Relaxed structures: monolayer ZrNCl on Sc(10-10)

The learned potential PET-MAD placed the sheet on the contact. DFT then relaxed the sheet and the contact's outer planes.

The sheet on a slab of the contact (Cl24N24Sc48Zr24), relaxed in r2SCAN+rVV10:
120
Lattice="-10.8109 0 0 3.6036 -12.4834 0 0 0 29.3824" pbc="T T F"
Sc 0.676 -11.703 7.021
Sc -5.18 -10.143 7.021
Sc -0.225 -8.582 7.021
Sc -6.081 -7.022 7.021
Sc -1.126 -5.462 7.021
Sc -6.982 -3.901 7.021
Sc -2.027 -2.341 7.021
Sc -7.883 -0.78 7.021
Sc -2.252 -10.923 8.078
Sc 2.703 -9.363 8.078
Sc -3.153 -7.802 8.078
Sc 1.802 -6.242 8.078
Sc -4.054 -4.681 8.078
Sc 0.901 -3.121 8.078
Sc -4.955 -1.56 8.078
Sc 0 0 8.078
Sc -4.73 -11.703 9.767
Sc 0.225 -10.143 9.767
Sc -5.631 -8.582 9.767
Sc -0.676 -7.022 9.767
Sc -6.532 -5.462 9.767
Sc -1.577 -3.901 9.767
Sc -7.433 -2.341 9.767
Sc -2.478 -0.78 9.767
Sc 3.153 -10.923 10.913
Sc -2.703 -9.363 10.913
Sc 2.252 -7.802 10.913
Sc -3.604 -6.242 10.913
Sc 1.351 -4.681 10.913
Sc -4.505 -3.121 10.913
Sc 0.45 -1.56 10.913
Sc -5.405 0 10.913
Sc 0.65 -11.742 12.537
Sc -0.217 -8.608 12.544
Sc -6.057 -6.987 12.53
Sc -5.183 -10.12 12.551
Sc -1.135 -5.499 12.574
Sc -6.945 -3.865 12.57
Sc -2.062 -2.383 12.572
Sc -7.873 -0.74 12.571
Sc -9.889 -3.111 13.543
Sc -8.938 -6.213 13.624
Sc -0.055 -0.023 13.592
Sc -2.241 -10.923 13.716
Sc -3.166 -7.813 13.724
Sc -8.098 -9.363 13.765
Sc -4.077 -4.685 13.779
Sc -4.972 -1.564 13.756
Cl -6.024 -3.188 15.837
Cl -0.864 -12.46 15.857
Cl -2.606 -9.412 15.901
Cl -4.321 -6.389 15.851
Cl -6.28 -9.428 15.978
Cl 1.07 -9.382 15.997
Cl -7.986 -6.297 16.032
Cl -0.758 -6.291 16.043
Cl -2.622 -3.208 15.96
Cl -0.787 -0.06 16.046
Cl -7.979 -0.045 16.045
Cl -9.764 -3.191 16.061
Zr -4.395 -10.474 18.002
Zr -0.761 -10.455 18.039
Zr 2.825 -10.442 18.016
Zr -6.18 -7.354 18.011
Zr -2.56 -7.324 18.021
Zr 1.018 -7.331 18.009
Zr -7.969 -4.229 18.028
Zr -4.368 -4.184 18.001
Zr -0.782 -4.237 18.001
Zr -9.767 -1.091 18.018
Zr -6.194 -1.073 17.997
Zr -2.566 -1.11 18.021
N -2.569 -11.47 18.344
N 1.023 -11.506 18.341
N -4.369 -8.379 18.313
N -6.155 -5.258 18.31
N -7.966 -2.15 18.343
N -4.389 -2.099 18.334
N -0.767 -2.144 18.343
N -6.196 -11.495 18.368
N -7.987 -8.362 18.372
N -0.777 -8.384 18.358
N -2.596 -5.25 18.353
N 1.035 -5.247 18.368
N -4.38 -10.453 20.117
N -0.771 -10.459 20.138
N 2.823 -10.455 20.135
N -6.167 -7.333 20.116
N -2.581 -7.335 20.126
N 1.023 -7.336 20.135
N -7.963 -4.222 20.127
N -4.382 -4.196 20.117
N -0.778 -4.223 20.124
N -9.777 -1.104 20.126
N -6.18 -1.082 20.117
N -2.57 -1.098 20.123
Zr -6.183 -11.497 20.562
Zr -2.583 -11.489 20.56
Zr 1.033 -11.499 20.567
Zr -7.983 -8.369 20.565
Zr -4.377 -8.378 20.551
Zr -0.773 -8.37 20.571
Zr -6.166 -5.254 20.553
Zr 1.028 -5.256 20.563
Zr -2.581 -5.246 20.56
Zr -7.972 -2.134 20.558
Zr -4.383 -2.119 20.556
Zr -0.769 -2.144 20.554
Cl -6.173 -9.411 22.366
Cl -2.582 -9.414 22.37
Cl 1.026 -9.416 22.377
Cl -7.969 -6.294 22.367
Cl -4.379 -6.286 22.365
Cl -0.781 -6.293 22.372
Cl -9.777 -3.18 22.365
Cl -6.176 -3.167 22.366
Cl -2.577 -3.172 22.365
Cl -7.98 -0.051 22.366
Cl -4.377 -0.056 22.37
Cl -0.772 -0.06 22.368

The sheet on a slab of the contact (Cl24N24Sc64Zr24), relaxed in r2SCAN+rVV10:
136
Lattice="-10.8109 0 0 3.6036 -12.4834 0 0 0 32.2595" pbc="T T F"
Sc -4.73 -11.703 7.008
Sc 0.225 -10.143 7.008
Sc -5.631 -8.582 7.008
Sc -0.676 -7.022 7.008
Sc -6.532 -5.462 7.008
Sc -1.577 -3.901 7.008
Sc -7.433 -2.341 7.008
Sc -2.478 -0.78 7.008
Sc 3.153 -10.923 8.058
Sc -2.703 -9.363 8.058
Sc 2.252 -7.802 8.058
Sc -3.604 -6.242 8.058
Sc 1.351 -4.681 8.058
Sc -4.505 -3.121 8.058
Sc 0.45 -1.56 8.058
Sc -5.405 0 8.058
Sc 0.676 -11.703 9.755
Sc -5.18 -10.143 9.755
Sc -0.225 -8.582 9.755
Sc -6.081 -7.022 9.755
Sc -1.126 -5.462 9.755
Sc -6.982 -3.901 9.755
Sc -2.027 -2.341 9.755
Sc -7.883 -0.78 9.755
Sc -2.252 -10.923 10.84
Sc 2.703 -9.363 10.84
Sc -3.153 -7.802 10.84
Sc 1.802 -6.242 10.84
Sc -4.054 -4.681 10.84
Sc 0.901 -3.121 10.84
Sc -4.955 -1.56 10.84
Sc 0 0 10.84
Sc -4.73 -11.703 12.709
Sc 0.225 -10.143 12.709
Sc -5.631 -8.582 12.709
Sc -0.676 -7.022 12.709
Sc -6.532 -5.462 12.709
Sc -1.577 -3.901 12.709
Sc -7.433 -2.341 12.709
Sc -2.478 -0.78 12.709
Sc 3.153 -10.923 13.812
Sc -2.703 -9.363 13.812
Sc 2.252 -7.802 13.812
Sc -3.604 -6.242 13.812
Sc 1.351 -4.681 13.812
Sc -4.505 -3.121 13.812
Sc 0.45 -1.56 13.812
Sc -5.405 0 13.812
Sc 0.662 -11.681 15.434
Sc -5.17 -10.164 15.435
Sc -0.199 -8.548 15.43
Sc -7.02 -3.932 15.449
Sc -7.905 -0.818 15.417
Sc -6.09 -7.056 15.459
Sc -1.087 -5.43 15.461
Sc -2.026 -2.309 15.458
Sc -4.062 -4.684 16.435
Sc -3.086 -7.775 16.491
Sc -5.028 -1.588 16.515
Sc -7.198 -12.479 16.602
Sc 2.694 -9.37 16.613
Sc 0.899 -3.118 16.646
Sc -2.26 -10.922 16.66
Sc -9.002 -6.246 16.653
Cl 1.37 -7.919 18.709
Cl -9.59 -1.498 18.746
Cl 3.083 -10.964 18.786
Cl -7.809 -4.717 18.796
Cl -0.406 -4.665 18.802
Cl -4.052 -10.891 18.865
Cl -0.59 -10.944 18.872
Cl -5.915 -7.815 18.923
Cl -2.301 -7.806 18.931
Cl -5.931 -1.567 18.93
Cl -2.344 -1.563 18.922
Cl -4.116 -4.699 18.95
Zr -5.909 -11.969 20.923
Zr -2.321 -11.956 20.903
Zr 1.271 -11.992 20.888
Zr -0.51 -8.868 20.901
Zr -7.705 -8.836 20.9
Zr -4.126 -8.849 20.891
Zr -5.926 -5.755 20.89
Zr -2.3 -5.738 20.912
Zr 1.289 -5.693 20.886
Zr -7.714 -2.616 20.914
Zr -4.112 -2.603 20.906
Zr -0.537 -2.598 20.88
N -5.922 -9.899 21.239
N 1.302 -9.896 21.195
N -7.747 -6.758 21.229
N -4.108 -6.763 21.248
N -0.488 -6.777 21.202
N -5.923 -3.663 21.225
N -2.316 -3.66 21.238
N -9.531 -3.606 21.223
N -7.727 -0.531 21.23
N -0.51 -0.509 21.223
N -2.319 -9.876 21.257
N -4.137 -0.523 21.258
N -5.92 -11.973 23.021
N -2.325 -11.967 23.024
N 1.285 -11.97 23.003
N -4.122 -8.852 23.018
N -0.499 -8.851 23.004
N -7.725 -8.845 23.006
N -5.923 -5.74 23.007
N -2.298 -5.739 23.012
N 1.284 -5.707 23.002
N -7.717 -2.609 23.014
N -4.121 -2.617 23.016
N -0.521 -2.599 23.002
Zr 1.292 -9.893 23.434
Zr -7.729 -6.759 23.442
Zr -4.117 -6.772 23.445
Zr -0.499 -6.768 23.438
Zr -5.919 -3.659 23.442
Zr -9.532 -3.631 23.442
Zr -2.313 -3.648 23.444
Zr -0.523 -0.523 23.442
Zr -5.92 -9.883 23.453
Zr -2.317 -9.883 23.451
Zr -7.719 -0.526 23.455
Zr -4.124 -0.526 23.45
Cl 1.289 -7.8 25.248
Cl -4.123 -10.928 25.262
Cl -0.507 -10.925 25.253
Cl 3.083 -10.926 25.253
Cl -5.926 -7.809 25.254
Cl -2.305 -7.81 25.252
Cl -7.722 -4.688 25.251
Cl -4.115 -4.697 25.25
Cl -0.512 -4.682 25.252
Cl -9.527 -1.569 25.256
Cl -5.921 -1.573 25.258
Cl -2.316 -1.565 25.252
